Relaxed structures from a DFT study of 1,3-cyclohexadiene adsorbed on α-cristobalite SiO2(101) with 4.9 single silanols per nm²

They can include metastable forms and reference structures, such as a clean host or a free molecule. Learned potentials proposed many of the starting structures, and made any amorphous part.

A slab (C6H24O64Si32), relaxed in r2SCAN+rVV10 with the first 40 atoms held:
126
Lattice="12.8567 0 0 -2.0524 12.6918 0 0 0 29" pbc="T T F"
H 7.08 2.814 5
H 3.353 5.987 5
H -0.375 9.16 5
H 8.755 12.333 5
H 1.73 0.184 5.474
H 10.859 3.357 5.474
H 7.132 6.53 5.474
H 3.405 9.703 5.474
O 5.86 1.102 6.332
O 2.133 4.275 6.332
O 11.262 7.448 6.332
O 7.535 10.621 6.332
Si 6.589 2.542 6.355
Si 2.862 5.715 6.355
Si -0.866 8.888 6.355
Si 8.264 12.061 6.355
Si 2.254 0.294 6.843
O 9.267 0.518 6.773
Si 11.383 3.467 6.843
O 5.539 3.691 6.773
Si 7.656 6.64 6.843
O 1.812 6.864 6.773
Si 3.929 9.813 6.843
O 10.941 10.037 6.773
O 0 2.816 6.898
O 9.129 5.989 6.898
O 5.402 9.162 6.898
O 1.675 12.335 6.898
Si 5.232 0.017 7.345
O 2.383 1.84 7.29
Si 1.505 3.19 7.345
O 11.512 5.013 7.29
Si 10.634 6.363 7.345
O 7.785 8.186 7.29
Si 6.907 9.536 7.345
O 4.058 11.358 7.29
O 7.806 2.577 7.414
O 4.078 5.75 7.414
O 0.351 8.923 7.414
O 9.48 12.096 7.414
Si 1.646 8.065 7.849
Si 9.105 1.718 7.856
O 10.408 2.673 7.864
Si 5.376 4.894 7.855
O 6.682 5.845 7.865
O 2.954 9.014 7.866
Si 10.781 11.239 7.853
O -0.774 12.195 7.862
O 5.261 0.651 8.827
O 1.541 3.832 8.822
O 10.651 6.993 8.829
O 6.945 10.15 8.835
O 1.399 7.492 9.337
O 8.909 1.156 9.359
O 5.17 4.348 9.364
O 10.604 10.676 9.355
O 0.074 2.143 10.199
O 1.791 11.632 10.229
Si 4.605 0.37 10.268
Si 0.86 3.558 10.251
O 9.206 5.322 10.251
Si 9.992 6.741 10.277
O 5.492 8.481 10.254
Si 6.294 9.891 10.285
O 3.565 1.558 10.615
O -0.166 4.754 10.593
O 8.98 7.947 10.627
O 5.274 11.104 10.603
Si 9.38 1.349 10.899
Si 5.636 4.523 10.905
Si 1.912 7.661 10.861
Si 11.08 10.884 10.891
O 3.383 7.017 11.001
O 10.861 0.751 11.127
O 7.113 3.918 11.12
O -0.304 10.273 11.135
O 9.481 2.911 11.302
O 2.051 9.214 11.279
O -1.662 12.449 11.28
O 5.764 0.393 11.396
Si 12.406 1.13 11.358
O 2.014 3.557 11.385
Si 8.655 4.295 11.385
O 5.727 6.071 11.368
O 11.16 6.739 11.396
Si 4.896 7.461 11.363
O 7.443 9.898 11.419
Si 1.249 10.612 11.376
Si 3.332 2.691 11.746
Si -0.383 5.869 11.748
O 8.344 0.54 11.842
O 4.6 3.691 11.832
O 0.89 6.864 11.831
Si 8.79 9.07 11.789
O 10.026 10.111 11.831
Si 5.034 12.218 11.753
O -0.232 1.863 12.803
O 8.816 4.995 12.849
O 5.026 8.257 12.77
O 1.488 11.31 12.832
H 0.662 1.794 13.168
O 2.993 1.983 13.175
H -0.467 4.189 13.22
H 9.714 5.046 13.202
O -0.682 5.129 13.168
H 3.069 5.652 13.244
O 8.677 8.377 13.244
H 2.395 11.261 13.166
O 4.696 11.473 13.162
H 3.326 1.088 13.311
H 8.411 7.452 13.27
H 5.029 10.571 13.255
H 4.89 7.774 13.606
H 2.242 4.508 14.267
C 2.875 5.399 14.298
H 4.797 4.411 14.406
H 1.071 6.605 14.81
C 2.146 6.547 14.93
C 4.188 5.083 15.014
C 4.943 6.33 15.369
H 6.021 6.282 15.482
C 2.822 7.519 15.558
C 4.276 7.463 15.652
H 3.979 4.542 15.949
H 4.813 8.348 15.981
H 2.304 8.375 15.973

A slab (C6H24O64Si32), relaxed in r2SCAN+rVV10 with the first 40 atoms held:
126
Lattice="12.8567 0 0 -2.0524 12.6918 0 0 0 29" pbc="T T F"
H 7.08 2.814 5
H 3.353 5.987 5
H -0.375 9.16 5
H 8.755 12.333 5
H 1.73 0.184 5.474
H 10.859 3.357 5.474
H 7.132 6.53 5.474
H 3.405 9.703 5.474
O 5.86 1.102 6.332
O 2.133 4.275 6.332
O 11.262 7.448 6.332
O 7.535 10.621 6.332
Si 6.589 2.542 6.355
Si 2.862 5.715 6.355
Si -0.866 8.888 6.355
Si 8.264 12.061 6.355
Si 2.254 0.294 6.843
O 9.267 0.518 6.773
Si 11.383 3.467 6.843
O 5.539 3.691 6.773
Si 7.656 6.64 6.843
O 1.812 6.864 6.773
Si 3.929 9.813 6.843
O 10.941 10.037 6.773
O 0 2.816 6.898
O 9.129 5.989 6.898
O 5.402 9.162 6.898
O 1.675 12.335 6.898
Si 5.232 0.017 7.345
O 2.383 1.84 7.29
Si 1.505 3.19 7.345
O 11.512 5.013 7.29
Si 10.634 6.363 7.345
O 7.785 8.186 7.29
Si 6.907 9.536 7.345
O 4.058 11.358 7.29
O 7.806 2.577 7.414
O 4.078 5.75 7.414
O 0.351 8.923 7.414
O 9.48 12.096 7.414
Si 9.101 1.718 7.848
O 10.408 2.668 7.866
Si 5.38 4.893 7.853
O 6.681 5.85 7.862
Si 1.65 8.065 7.855
O 2.953 9.019 7.864
Si 10.779 11.24 7.855
O -0.773 12.191 7.864
O 5.249 0.647 8.829
O 1.545 3.806 8.834
O 10.661 6.997 8.828
O 6.943 10.178 8.822
O 8.854 1.143 9.336
O 5.204 4.329 9.355
O 1.456 7.502 9.359
O 10.574 10.696 9.365
O 0.083 2.141 10.247
O 9.234 5.296 10.234
O 5.472 8.495 10.201
Si 4.587 0.399 10.276
Si 0.889 3.549 10.282
Si 10.003 6.722 10.27
Si 6.259 9.909 10.251
O 1.746 11.673 10.251
O 3.576 1.607 10.623
O -0.129 4.765 10.598
O 8.97 7.916 10.616
O 5.234 11.106 10.589
Si 9.364 1.318 10.86
Si 5.675 4.541 10.892
Si 1.924 7.698 10.899
Si 11.037 10.877 10.906
O 10.835 0.675 11.004
O 7.146 3.929 11.143
O 3.404 7.102 11.131
O -0.344 10.27 11.128
O 9.503 2.873 11.27
O 5.791 6.107 11.276
O 2.024 9.261 11.299
O 5.753 0.397 11.397
Si 12.348 1.122 11.359
O 2.034 3.553 11.419
Si 8.7 4.27 11.378
O 11.162 6.74 11.397
Si 4.95 7.48 11.359
O 7.412 9.909 11.387
Si 1.199 10.646 11.386
O -1.727 12.426 11.364
Si 8.732 9.048 11.748
Si 5.016 12.219 11.746
O 8.34 0.524 11.83
Si 3.384 2.728 11.787
O 4.616 3.772 11.83
Si -0.371 5.875 11.751
O 0.886 6.891 11.842
O 9.998 10.051 11.836
O 12.481 1.924 12.763
O 8.944 4.959 12.837
O 5.172 8.21 12.805
O 1.366 11.345 12.85
O 3.272 2.031 13.24
H -0.376 4.22 13.243
H 9.853 4.913 13.166
O -0.705 5.125 13.158
H 6.066 8.143 13.167
O 8.392 8.341 13.177
H 4.938 10.539 13.219
H 2.265 11.394 13.2
O 4.717 11.478 13.165
H 8.467 12.022 13.248
H 3.016 1.104 13.265
H 8.738 7.453 13.322
H 12.339 1.448 13.603
H 7.635 10.891 14.28
C 8.265 11.783 14.304
H 10.19 10.804 14.438
H 8.507 0.301 14.784
C 9.581 0.246 14.914
C 9.574 11.48 15.034
C 12.374 0.042 15.382
C 10.25 1.229 15.534
H -1.458 12.69 15.507
C 11.702 1.177 15.644
H 9.726 2.09 15.932
H 12.235 2.066 15.967
H 9.36 10.949 15.974

A slab (C6H24O64Si32), relaxed in r2SCAN+rVV10 with the first 40 atoms held:
126
Lattice="12.8567 0 0 -2.0524 12.6918 0 0 0 29" pbc="T T F"
H 7.08 2.814 5
H 3.353 5.987 5
H -0.375 9.16 5
H 8.755 12.333 5
H 1.73 0.184 5.474
H 10.859 3.357 5.474
H 7.132 6.53 5.474
H 3.405 9.703 5.474
O 5.86 1.102 6.332
O 2.133 4.275 6.332
O 11.262 7.448 6.332
O 7.535 10.621 6.332
Si 6.589 2.542 6.355
Si 2.862 5.715 6.355
Si -0.866 8.888 6.355
Si 8.264 12.061 6.355
Si 2.254 0.294 6.843
O 9.267 0.518 6.773
Si 11.383 3.467 6.843
O 5.539 3.691 6.773
Si 7.656 6.64 6.843
O 1.812 6.864 6.773
Si 3.929 9.813 6.843
O 10.941 10.037 6.773
O 0 2.816 6.898
O 9.129 5.989 6.898
O 5.402 9.162 6.898
O 1.675 12.335 6.898
Si 5.232 0.017 7.345
O 2.383 1.84 7.29
Si 1.505 3.19 7.345
O 11.512 5.013 7.29
Si 10.634 6.363 7.345
O 7.785 8.186 7.29
Si 6.907 9.536 7.345
O 4.058 11.358 7.29
O 7.806 2.577 7.414
O 4.078 5.75 7.414
O 0.351 8.923 7.414
O 9.48 12.096 7.414
Si 9.101 1.718 7.849
O 10.408 2.669 7.866
Si 5.38 4.893 7.853
O 6.681 5.85 7.862
Si 1.65 8.065 7.855
O 2.954 9.019 7.864
Si 10.778 11.24 7.856
O -0.772 12.19 7.864
O 5.247 0.649 8.828
O 1.545 3.807 8.833
O 10.656 6.996 8.829
O 6.946 10.179 8.82
O 8.855 1.142 9.337
O 5.207 4.331 9.356
O 1.454 7.502 9.358
O 10.572 10.699 9.366
O 0.087 2.134 10.241
O 9.241 5.29 10.242
O 5.477 8.492 10.197
Si 6.261 9.908 10.248
O 1.75 11.67 10.249
Si 4.585 0.399 10.275
Si 0.888 3.544 10.28
Si 10.002 6.72 10.274
O 3.574 1.604 10.624
O -0.132 4.758 10.597
O 8.967 7.91 10.625
O 5.231 11.104 10.579
Si 9.366 1.309 10.861
Si 5.676 4.541 10.894
Si 1.925 7.696 10.898
Si 11.038 10.878 10.908
O 10.838 0.674 11.006
O 7.147 3.93 11.149
O 3.406 7.102 11.127
O -0.343 10.269 11.121
O 9.499 2.864 11.281
O 5.791 6.107 11.281
O 2.023 9.258 11.302
O 5.754 0.398 11.393
Si 12.35 1.12 11.359
O 2.035 3.552 11.417
Si 8.702 4.264 11.385
O 11.165 6.74 11.398
Si 4.952 7.481 11.358
O 7.413 9.914 11.384
Si 1.199 10.644 11.384
O -1.722 12.427 11.367
Si -0.369 5.872 11.749
Si 8.732 9.052 11.749
Si 5.012 12.213 11.739
O 8.338 0.516 11.831
Si 3.383 2.727 11.786
O 4.618 3.77 11.83
O 0.89 6.884 11.841
O 10.002 10.046 11.835
O 12.497 1.951 12.747
O 8.952 4.944 12.847
O 5.17 8.218 12.801
O 1.364 11.345 12.847
O 3.275 2.034 13.242
H -0.369 4.219 13.239
H 9.87 4.929 13.154
O -0.708 5.12 13.155
H 6.065 8.156 13.164
O 8.376 8.361 13.182
H 4.909 10.518 13.196
H 2.262 11.4 13.197
O 4.708 11.462 13.153
H 2.996 1.113 13.27
H 8.753 7.493 13.363
H 12.327 1.522 13.603
H 7.517 11.204 14.003
H 10.045 2.178 14.113
H 9.947 11.195 14.299
C 8.016 12.025 14.508
H 8.299 0.546 14.559
C 9.346 12.015 14.674
C 9.237 0.433 15.101
C 10.002 1.754 15.131
C 12.05 0.406 15.404
C 11.404 1.562 15.635
H 0.217 0.271 15.738
H 9.469 2.491 15.735
H 8.967 0.138 16.126
H 11.903 2.381 16.143

A slab (C6H24O64Si32), relaxed in r2SCAN+rVV10 with the first 40 atoms held:
126
Lattice="12.8567 0 0 -2.0524 12.6918 0 0 0 29" pbc="T T F"
H 7.08 2.814 5
H 3.353 5.987 5
H -0.375 9.16 5
H 8.755 12.333 5
H 1.73 0.184 5.474
H 10.859 3.357 5.474
H 7.132 6.53 5.474
H 3.405 9.703 5.474
O 5.86 1.102 6.332
O 2.133 4.275 6.332
O 11.262 7.448 6.332
O 7.535 10.621 6.332
Si 6.589 2.542 6.355
Si 2.862 5.715 6.355
Si -0.866 8.888 6.355
Si 8.264 12.061 6.355
Si 2.254 0.294 6.843
O 9.267 0.518 6.773
Si 11.383 3.467 6.843
O 5.539 3.691 6.773
Si 7.656 6.64 6.843
O 1.812 6.864 6.773
Si 3.929 9.813 6.843
O 10.941 10.037 6.773
O 0 2.816 6.898
O 9.129 5.989 6.898
O 5.402 9.162 6.898
O 1.675 12.335 6.898
Si 5.232 0.017 7.345
O 2.383 1.84 7.29
Si 1.505 3.19 7.345
O 11.512 5.013 7.29
Si 10.634 6.363 7.345
O 7.785 8.186 7.29
Si 6.907 9.536 7.345
O 4.058 11.358 7.29
O 7.806 2.577 7.414
O 4.078 5.75 7.414
O 0.351 8.923 7.414
O 9.48 12.096 7.414
Si 10.776 11.238 7.845
Si 9.107 1.72 7.853
O 10.408 2.677 7.862
Si 5.378 4.892 7.856
O 6.68 5.846 7.864
Si 1.649 8.066 7.854
O 2.954 9.018 7.865
O -0.775 12.189 7.866
O 5.268 0.636 8.833
O 1.526 3.826 8.828
O 10.667 7.008 8.821
O 6.923 10.169 8.828
O 10.538 10.652 9.329
O 8.936 1.154 9.355
O 5.185 4.331 9.36
O 1.443 7.517 9.362
O 9.207 5.327 10.207
O 5.466 8.507 10.246
O 1.737 11.682 10.249
Si 4.61 0.389 10.283
O 0.1 2.142 10.252
Si 0.872 3.566 10.275
Si 9.985 6.745 10.252
Si 6.255 9.924 10.273
O 3.601 1.611 10.601
O -0.152 4.767 10.622
O 8.955 7.939 10.588
O 5.246 11.133 10.617
Si 9.404 1.368 10.892
Si 5.657 4.533 10.899
Si 1.912 7.712 10.9
Si 11.043 10.836 10.852
O -0.346 10.192 11.025
O 7.136 3.936 11.133
O 3.383 7.095 11.125
O 10.875 0.756 11.15
O -1.674 12.395 11.25
O 9.52 2.935 11.272
O 5.757 6.097 11.293
O 2.018 9.266 11.333
O 5.758 0.385 11.418
Si 12.43 1.097 11.384
O 2.036 3.587 11.398
Si 8.683 4.309 11.363
O 11.139 6.759 11.387
Si 4.925 7.477 11.382
O 7.419 9.92 11.396
Si 1.172 10.646 11.358
Si 8.736 9.054 11.744
O 8.343 0.602 11.829
Si 3.358 2.721 11.755
O 4.619 3.731 11.847
Si -0.396 5.901 11.752
O 0.867 6.908 11.844
O 10.007 10.052 11.818
Si 5.056 12.251 11.784
O 8.907 5.032 12.811
O 5.09 8.177 12.845
O 1.325 11.426 12.774
O -0.174 1.754 12.854
H 0.744 1.734 13.164
O 3.008 1.981 13.162
H 9.805 4.974 13.167
O -0.748 5.204 13.182
H 8.692 7.393 13.242
H 5.988 8.225 13.198
O 8.442 8.322 13.168
O 4.946 11.552 13.236
H 3.381 1.101 13.3
H 4.683 10.627 13.261
H -0.351 4.347 13.372
H -1.198 8.771 13.556
H 1.238 10.891 13.584
H -1.259 11.178 13.779
H 1.114 8.296 14.306
C -0.932 9.172 14.537
C -1.475 10.595 14.688
C 0.551 9.107 14.76
H 10.294 10.574 14.765
H 11.446 8.51 15.275
C 1.154 9.982 15.584
H 2.215 9.899 15.791
C -0.858 11.318 15.848
C 0.388 11.031 16.247
H -1.414 12.125 16.313
H 0.857 11.589 17.049
